Relaxed surfaces of Ta3GaSi (Pmc21)

Miller indices refer to the conventional cell with roughly a = 3.5 Å, b = 6.8 Å, c = 6.8 Å. A slab's termination, or an adsorbate's site, needn't be the most stable one. Unless it was free, the lattice is the bulk crystal's, which may come from another functional.

A (112) slab (10 Ga, 10 Si and 30 Ta atoms), relaxed in r2SCAN with the first 17 atoms held:
50
Lattice="7.6296 0 0 3.2133 9.1773 0 0 0 25.6291" pbc="T T F"
Ta 4.24 6.438 10.818
Ta 4.689 0.389 10.916
Ta 4.493 3.386 10.862
Ga 6.761 1.969 11.148
Si 5.358 8.863 11.16
Ta 7.357 4.606 11.319
Ta 9.159 6.904 12.024
Ta 0.176 0.038 12.782
Si 8.295 2.683 12.885
Ga 5.285 4.966 12.875
Ta 2.886 1.277 13.149
Ta 2.634 4.329 13.105
Ta 6.296 7.458 13.203
Si 3.751 6.754 13.446
Ga 8.368 9.037 13.435
Ta 5.75 2.498 13.605
Ta 7.553 4.795 14.31
Ta 1.299 1.686 7.807
Ga 5.36 0.015 8.103
Si 3.921 6.927 8.147
Ga 8.416 4.247 8.387
Ta 3.497 4.382 8.439
Si 3.789 1.818 8.587
Ta 6.041 5.469 8.7
Ta 5.89 8.581 8.687
Ta 6.299 2.64 8.778
Ta 9.073 6.778 9.109
Ta 3.17 9.047 9.657
Ta 1.794 2.149 10.451
Si 2.224 4.787 10.586
Ga 6.918 7.075 10.591
Ta 9.407 7.112 15.056
Si 6.667 0.613 15.154
Ga 3.696 2.847 15.16
Ta 1.059 2.204 15.392
Ta 4.74 5.35 15.53
Ta 4.501 8.359 15.452
Si 2.148 4.655 15.695
Ga 6.824 6.952 15.694
Ta 4.147 0.396 15.988
Ta 5.942 2.713 16.627
Ta 7.738 4.933 17.216
Ta 10.36 9.131 17.497
Ta 2.933 6.271 17.599
Ga 2.112 0.767 17.715
Ta 3.002 3.3 17.656
Si 8.24 7.571 17.668
Ta 5.486 7.327 17.871
Si 8.091 2.489 18.073
Ga 5.161 4.736 18.295

A (121) slab (10 Ga, 10 Si and 30 Ta atoms), relaxed in r2SCAN with the first 17 atoms held:
50
Lattice="7.6008 0 0 -3.2255 9.1969 0 0 0 25.5216" pbc="T T F"
Ta 2.763 7.57 11.2
Ta 4.64 5.186 12.031
Si 2.14 0.304 12.071
Si 5.134 2.582 12.091
Ta 7.146 0.988 12.293
Ta -0.231 3.981 12.382
Ta 0.033 7.116 12.37
Ga 2.01 5.424 12.637
Ga -2.597 7.699 12.659
Ta 2.54 2.744 12.791
Ta 4.375 0.473 13.49
Ta 3.027 7.286 14.322
Si 0.527 2.404 14.361
Si 3.521 4.682 14.382
Ta 5.534 3.088 14.584
Ta 1.646 0.019 14.66
Ta -1.844 6.081 14.672
Si 2.205 5.22 7.443
Si -2.431 7.513 7.358
Ta 0.463 0.859 7.671
Ga 5.312 1.186 7.734
Ga 0.506 3.511 7.772
Ta -0.316 6.07 7.878
Ta -0.254 9.014 7.94
Ta 3.065 2.68 7.973
Ta 2.632 7.673 8.311
Ta 4.37 5.487 8.885
Ta 6.247 3.085 9.682
Si 6.7 0.498 9.779
Si 0.545 7.412 9.829
Ta -2.074 8.078 10.014
Ta 1.372 1.896 10.082
Ta 1.605 4.981 10.086
Ga 3.645 3.355 10.355
Ga -1.006 5.589 10.371
Ta 4.169 0.657 10.487
Ga 6.606 0.604 14.933
Ga 0.44 7.511 14.916
Ta 0.893 4.84 15.099
Ta 2.733 2.609 15.857
Ta 4.526 0.295 16.449
Ta 3.907 5.335 16.72
Ta -0.033 2.139 16.847
Ta 4.203 8.176 16.847
Si -1.155 4.525 16.93
Si 1.863 6.954 17.034
Ta -0.803 7.046 17.129
Ga 2.003 0.485 17.49
Ga 4.907 2.717 17.452
Ta 1.316 4.469 17.732

A (111) slab (8 Ga, 8 Si and 24 Ta atoms), relaxed in r2SCAN with the first 16 atoms held:
40
Lattice="7.6008 0 0 -1.6128 7.4572 0 0 0 25.7845" pbc="T T F"
Ta 2.54 0.369 11.288
Ta -0.231 1.672 11.278
Ta 4.64 2.927 11.315
Ta 2.763 5.45 11.256
Ga 2.01 2.967 11.965
Ta 0.033 4.659 12.23
Ga 5.004 5.125 12.685
Si -1.086 7.021 12.678
Ta 5.534 0.146 13.1
Si 3.521 1.725 13.397
Ta 0.927 1.664 14.113
Ta 5.757 2.967 14.103
Ta 3.027 4.222 14.14
Ta 1.15 6.745 14.081
Ga 0.397 4.262 14.789
Ta 6.021 5.954 15.055
Si 5.098 6.612 7.617
Ta -0.42 5.051 7.697
Ta 1.313 0.331 8.587
Ta 6.363 1.563 8.591
Ga 3.65 1.673 8.615
Ta 4.385 4.252 8.576
Ta 2.616 6.455 8.585
Ta 1.638 3.341 9.386
Ga 6.622 3.81 9.89
Si 0.541 5.712 9.9
Ta 5.52 6.317 10.288
Si 5.084 0.472 10.544
Si 6.497 0.867 15.459
Ga 3.38 6.42 15.522
Ta 3.875 1.486 15.922
Si 1.862 3.051 16.556
Ta 1.15 0.504 16.763
Ta 6.808 2.985 16.831
Ta 4.196 4.265 16.916
Ta 1.313 5.64 16.864
Ta 4.436 7.368 17.741
Ga 6.398 5.543 17.869
Ga 3.514 0.165 18.432
Si 4.885 2.191 18.356

A (021) slab (8 Ga, 8 Si and 24 Ta atoms), relaxed in r2SCAN with the first 16 atoms held:
40
Lattice="3.5012 0 0 0 15.1 0 0 0 26.4576" pbc="T T F"
Si 0 7.189 11.041
Si 0 3.427 11.067
Ta 0 0.802 11.452
Ga 0 9.485 11.819
Ga 0 13.245 11.789
Ta 1.751 11.304 12.502
Ta 1.751 2.802 12.849
Ta 0 5.313 12.918
Ta 1.751 7.754 12.95
Ta 1.751 14.458 13.507
Si 0 1.161 14.069
Si 0 12.499 14.096
Ta 0 9.874 14.48
Ga 0 3.457 14.848
Ga 0 7.217 14.818
Ta 1.751 5.276 15.531
Si 0 9.397 7.846
Ta 1.751 11.329 7.785
Si 0 13.197 7.965
Ga 0 0.459 8.607
Ga 0 4.136 8.582
Ta 0 6.852 8.582
Ta 1.751 2.184 9.637
Ta 1.751 8.754 9.744
Ta 0 11.322 9.927
Ta 1.751 13.849 9.907
Ta 1.751 5.391 10.474
Ta 1.751 11.826 15.903
Ta 1.751 1.773 16.027
Ta 0 14.368 15.968
Ta 1.751 8.434 16.474
Si 0 6.514 17.079
Si 0 10.229 17.079
Ta 0 3.98 17.528
Ga 0 1.283 18.068
Ta 1.751 14.418 18.11
Ga 0 12.45 18.214
Ta 1.751 5.91 18.726
Ta 0 8.303 18.906
Ta 1.751 10.443 18.919

A (121) slab (20 Ga, 20 Si and 60 Ta atoms), relaxed in r2SCAN with the first 34 atoms held:
100
Lattice="9.7461 0 0 -4.715 14.345 0 0 0 26.3529" pbc="T T F"
Ga 6.969 3.481 11.178
Ga 0.894 7.075 11.2
Ga -0.262 10.653 11.178
Ga 3.409 14.247 11.2
Ta 4.265 3.868 11.332
Ta -2.966 11.04 11.332
Ta 1.514 2.887 12.031
Ta 4.029 10.06 12.031
Ta 8.389 1.904 12.862
Si 5.768 2.3 12.922
Si 4.61 5.879 12.902
Ta 1.159 9.077 12.862
Si -1.462 9.473 12.922
Si -2.621 13.052 12.902
Ta 3.598 0.929 13.125
Ta 6.114 8.101 13.125
Ta 1.989 5.613 13.201
Ta -0.882 6.9 13.213
Ta 4.504 12.785 13.201
Ta 1.634 14.073 13.213
Ga 0.894 0.729 13.491
Ga -0.262 4.307 13.468
Ga 3.409 7.902 13.491
Ga 2.254 11.48 13.468
Ta 6.78 4.695 13.623
Ta -0.45 11.867 13.623
Ta 4.029 3.714 14.322
Ta -3.201 10.886 14.322
Ta 1.159 2.731 15.153
Si 8.284 3.127 15.213
Si 7.126 6.706 15.193
Ta 3.674 9.904 15.153
Si 1.053 10.3 15.213
Si -0.105 13.879 15.193
Ta 6.833 1.525 7.898
Si 0.673 0.619 8.18
Si 3.164 7.821 8.189
Si -0.535 4.185 8.27
Si 2.009 11.35 8.28
Ga 4.353 2.639 8.444
Ga 0.894 13.506 8.427
Ta 3.181 0.157 8.464
Ta 5.677 7.287 8.501
Ga -1.577 6.361 8.586
Ga -2.845 9.77 8.552
Ta 1.103 6.299 8.698
Ta -3.34 12.434 8.746
Ta 3.592 13.497 8.705
Ta 6.507 4.224 8.791
Ta 3.839 5.285 8.766
Ta -0.698 11.37 8.799
Ta 1.671 2.985 9.117
Ta 4.168 10.13 9.141
Ta 8.762 2.05 9.746
Ta 1.514 9.236 9.727
Ta 5.913 1.096 10.473
Ta -1.347 8.265 10.503
Si 3.293 1.522 10.6
Si 5.8 8.692 10.613
Si 4.611 12.201 10.634
Si 2.084 5.026 10.652
Ta 1.093 0.096 10.829
Ta 3.591 7.28 10.846
Ta -0.567 4.847 10.907
Ta 6.364 6.093 10.915
Ta 1.956 12.036 10.912
Ta -0.86 13.264 10.889
Ta 6.124 1.715 15.43
Ta -1.115 8.904 15.439
Ta 8.86 0.53 15.524
Ta 4.477 6.43 15.549
Ta 1.634 7.711 15.514
Ta -2.768 13.607 15.554
Ga 2.211 5.087 15.734
Ga 5.926 8.738 15.745
Ga 3.411 1.557 15.766
Ga 4.727 12.248 15.756
Ta 2.061 12.714 15.944
Ta -0.459 5.51 16.013
Ta 6.535 4.538 16.64
Ta -0.656 11.719 16.69
Ta 3.807 3.624 17.271
Ta -3.418 10.778 17.285
Ta 8.765 2.48 17.556
Ta 1.536 9.692 17.551
Ta 4.54 0.146 17.679
Ta 1.593 1.33 17.686
Ta 7.016 7.334 17.666
Si -0.098 7.566 17.668
Ta 4.14 8.479 17.667
Si 7.156 0.39 17.797
Si 1.182 3.956 17.751
Ta 2.26 6.462 17.926
Si 3.743 11.093 17.884
Ta 4.71 13.58 17.971
Ga 5.979 2.467 18.261
Ga 4.85 5.915 18.336
Ga -1.24 9.619 18.291
Ga -2.412 13.112 18.339
Ta 1.566 12.417 18.571

A (122) slab (12 Ga, 12 Si and 36 Ta atoms), relaxed in r2SCAN with the first 24 atoms held:
60
Lattice="9.5639 0 0 -4.759 8.4794 0 0 0 26.7192" pbc="T T F"
Ta 7.686 1.945 11.413
Si 6.014 4.056 11.399
Ga 1.233 8.276 11.371
Ta 4.377 1.971 11.45
Ta -3.578 6.566 11.971
Si 0.01 0.478 12.369
Ga 2.435 0.484 12.378
Ta -1.175 4.708 12.355
Ta 3.646 4.73 12.387
Ta 1.151 2.844 12.73
Ga 1.233 5.385 13.346
Si 6.014 1.164 13.373
Ta 2.927 7.533 13.387
Ta -0.382 7.559 13.425
Ta 5.985 3.675 13.946
Ta 8.389 1.817 14.33
Si 4.815 6.066 14.343
Ta 3.646 1.839 14.361
Ga -2.324 6.072 14.352
Ta -3.608 8.432 14.704
Ga 1.233 2.494 15.32
Si 1.255 6.752 15.348
Ta 2.927 4.642 15.362
Ta -0.382 4.668 15.399
Si 1.219 1.491 7.309
Ta -1.903 7.986 7.796
Ta 4.398 8.009 7.801
Ga 2.446 6.274 8.115
Ta 1.147 3.908 8.251
Si 0.037 6.317 8.255
Ta 3.543 1.944 8.544
Ta -1.111 1.981 8.572
Ta 5.972 0.226 8.845
Ga 5.992 2.889 9.008
Si -3.543 6.853 9.36
Ta -1.818 4.903 9.539
Ta 4.31 4.931 9.558
Ta 1.18 0.979 10.025
Si 0.008 3.366 10.45
Ta -1.17 7.617 10.388
Ta 3.64 7.621 10.397
Ga 2.441 3.368 10.452
Ta 1.19 5.732 10.707
Ta 6.005 0.801 15.928
Si 4.805 3.181 16.273
Ga 7.24 3.19 16.277
Ta -1.104 7.391 16.416
Ta 3.611 7.377 16.389
Ta 5.966 5.545 16.66
Ta -0.473 1.696 17.23
Ta 2.976 1.693 17.215
Ga -3.533 8.113 17.535
Si 1.235 3.686 17.712
Ta 1.232 6.297 17.735
Ta 3.671 4.61 18.108
Ta -1.171 4.667 18.116
Si 4.833 0.22 18.364
Ga 7.288 0.183 18.522
Ta 5.953 2.603 18.465
Ga 6.031 5.035 19.379

A (131) slab (12 Ga, 12 Si and 36 Ta atoms), relaxed in r2SCAN with the first 22 atoms held:
60
Lattice="7.6008 0 0 2.7626 11.5269 0 0 0 25.3196" pbc="T T F"
Ta 6.915 9.167 10.559
Ta 7.634 4.354 11.105
Ta 4.64 2.396 11.157
Ga 5.004 4.983 11.273
Ta 7.369 1.284 11.74
Ga 2.01 2.749 11.703
Ta 8.751 7.08 11.696
Si 7.897 11.382 11.733
Si 4.902 9.146 12.166
Ta 9.909 9.86 12.248
Ta 2.54 0.153 12.387
Ta 6.021 6.868 12.933
Ta 3.027 4.909 12.984
Ga 3.391 7.497 13.101
Ga 7.998 5.263 13.531
Ta 7.138 9.593 13.523
Si 3.521 2.368 13.56
Ta 5.757 3.798 13.567
Si 0.527 0.132 13.993
Ta 5.534 0.847 14.076
Ta 0.927 2.667 14.214
Ta 4.409 9.381 14.76
Ga 0.585 0.136 7.503
Ta 3.2 8.928 7.719
Ga 8.045 9.206 7.737
Ta 5.732 10.58 7.72
Si 3.557 6.35 7.914
Ta 5.715 7.871 8.204
Ta 4.052 2.281 8.3
Si 8.157 4.135 8.448
Ta 5.577 4.878 8.731
Ta 8.637 6.668 8.814
Ga 6.58 2.414 9.091
Ta 1.596 1.783 9.401
Ta 9.003 11.36 9.381
Ta 2.789 4.546 9.785
Ga 3.641 0.236 9.873
Si 9.457 8.874 9.889
Ta 4.131 10.29 9.951
Si 6.533 6.636 10.34
Ta 3.916 7.361 10.427
Ta 9 7.436 14.761
Ga 9.377 10.021 14.932
Si 1.898 4.874 15.332
Ta 4.144 6.334 15.331
Ga 6.428 7.76 15.332
Ta 2.751 0.594 15.428
Ta 3.921 3.401 15.849
Si 6.495 2.666 16.05
Ta 6.964 5.207 16.073
Ta 7.62 0.375 16.491
Ta 7.3 9.973 16.46
Ga 4.952 1.003 16.956
Ta 1.306 3.004 16.98
Ta 2.607 8.722 17.099
Si 7.884 7.504 17.403
Ga 4.772 10.34 17.427
Ta 2.42 5.951 17.486
Ta 5.151 7.669 17.565
Si 4.85 5.087 17.654

A (001) slab (4 Ga, 4 Si and 12 Ta atoms), relaxed in r2SCAN with the first 7 atoms held:
20
Lattice="3.5012 0 0 0 6.7789 0 0 0 27.5384" pbc="T T F"
Ta 1.751 2.91 12.182
Ga 0 0.831 12.494
Ta 0 5.057 13.342
Si 0 2.557 14.196
Ta 1.751 0.597 14.549
Ta 1.751 3.869 15.555
Ga 0 5.948 15.867
Si 0 2.571 7.435
Ta 1.751 0.824 7.995
Ta 1.751 3.815 8.911
Ga 0 5.888 8.901
Ta 0 1.702 10.01
Si 0 4.246 10.796
Ta 1.751 6.166 11.163
Ta 0 1.698 16.742
Si 0 4.186 17.498
Ta 1.751 6.144 18.05
Ta 1.751 2.877 18.77
Ga 0 0.896 19.578
Ta 0 4.908 19.874

A (010) slab (4 Ga, 4 Si and 12 Ta atoms), relaxed in r2SCAN with the first 8 atoms held:
20
Lattice="3.5012 0 0 0 6.7464 0 0 0 27.5665" pbc="T T F"
Ga 0 4.221 11.676
Ta 1.751 2.167 11.91
Ta 1.751 5.54 13.104
Ga 0 0.848 13.338
Ta 0 3.373 14.229
Si 0 5.892 15.064
Ta 1.751 1.16 15.417
Ta 1.751 4.533 16.376
Ta 0 3.317 7.638
Si 0 5.907 8.052
Ta 1.751 1.105 8.748
Ta 1.751 4.471 9.504
Si 0 2.474 9.994
Ta 0 6.725 10.753
Si 0 2.571 16.75
Ta 0 0.013 17.551
Ta 1.751 2.119 18.584
Ga 0 4.161 18.708
Ta 1.751 5.886 19.565
Ga 0 0.935 20.273

A (013) slab (10 Ga, 10 Si and 30 Ta atoms), relaxed in r2SCAN with the first 15 atoms held:
50
Lattice="3.5012 0 0 0 21.4264 0 0 0 24.4998" pbc="T T F"
Ta 1.751 7.437 10.461
Ta 1.751 10.86 10.536
Ga 0 17.719 10.647
Si 0 15.544 11.719
Ta 1.751 0.851 11.83
Ta 1.751 4.496 11.979
Ta 0 9.11 12.238
Ga 0 11.799 12.237
Si 0 6.468 12.262
Ta 0 19.874 12.255
Ta 1.751 13.871 12.596
Ta 1.751 17.294 12.67
Ga 0 2.726 12.781
Si 0 0.552 13.853
Ta 1.751 7.285 13.965
Si 0 2.815 7.454
Ta 1.751 9.096 7.736
Ga 0 20.388 7.695
Si 0 15.096 7.789
Ta 0 7.015 8.011
Ta 1.751 13.202 7.998
Ta 0 17.698 8.129
Ga 0 11.209 8.224
Ta 1.751 1.108 8.449
Ta 1.751 4.476 8.431
Si 0 9.13 9.603
Ta 1.751 15.905 9.616
Ta 1.751 19.442 9.741
Ta 0 2.696 10.133
Ga 0 5.38 10.112
Ta 0 13.433 10.103
Si 0 21.424 10.056
Ta 1.751 10.892 14.077
Ta 0 4.893 14.428
Si 0 12.863 14.392
Ta 0 15.522 14.388
Ga 0 18.238 14.398
Ta 1.751 20.295 14.731
Ta 1.751 2.256 14.945
Ga 0 9.125 14.871
Ta 1.751 13.673 16.023
Ta 1.751 17.204 16.106
Si 0 7.078 16.212
Ta 0 0.457 16.344
Ta 0 11.264 16.486
Ta 1.751 5.199 16.555
Si 0 19.268 16.652
Ta 1.751 9.081 16.825
Ga 0 3.204 16.853
Ga 0 15.366 17.198

A (102) slab (10 Ga, 10 Si and 30 Ta atoms), relaxed in r2SCAN with the first 16 atoms held:
50
Lattice="6.7789 0 0 0 9.7236 0 0 0 25.8428" pbc="T T F"
Ta 2.91 0.094 10.869
Ta 3.869 4.956 10.869
Si 2.557 2.752 11.105
Si 4.222 7.614 11.105
Ga 5.948 3.912 12.308
Ga 0.831 8.773 12.308
Ta 0.597 1.736 12.573
Ta 6.182 6.598 12.573
Ta 1.722 4.5 12.919
Ta 5.057 9.362 12.919
Ta 3.869 2.435 13.298
Ta 2.91 7.296 13.298
Si 2.557 0.231 13.534
Si 4.222 5.093 13.534
Ga 5.948 1.39 14.738
Ga 0.831 6.252 14.738
Ga 0.84 4.099 7.221
Ga 5.939 8.961 7.221
Ta 6.173 2.014 7.893
Ta 0.606 6.876 7.893
Ta 5.127 4.587 8.186
Ta 1.652 9.449 8.186
Si 4.169 0.423 8.411
Si 2.61 5.285 8.411
Ta 2.948 2.686 8.558
Ta 3.831 7.548 8.558
Ga 0.855 1.556 9.904
Ga 5.924 6.418 9.904
Ta 0.629 4.25 10.13
Ta 6.15 9.112 10.13
Ta 5.054 2.146 10.469
Ta 1.725 7.008 10.469
Ta 6.242 4.086 15.041
Ta 0.537 8.947 15.041
Ta 1.718 1.989 15.392
Ta 5.061 6.851 15.392
Ta 2.85 4.753 15.703
Ta 3.929 9.615 15.703
Si 4.262 2.589 15.919
Si 2.517 7.451 15.919
Ta 6.198 1.471 17.355
Ta 0.581 6.332 17.355
Ga 0.769 3.667 17.553
Ta 5.016 4.4 17.628
Ga 6.009 8.528 17.553
Ta 1.763 9.262 17.628
Ta 2.938 2.157 17.938
Ta 3.841 7.019 17.938
Si 2.612 4.856 18.484
Si 4.167 9.717 18.484
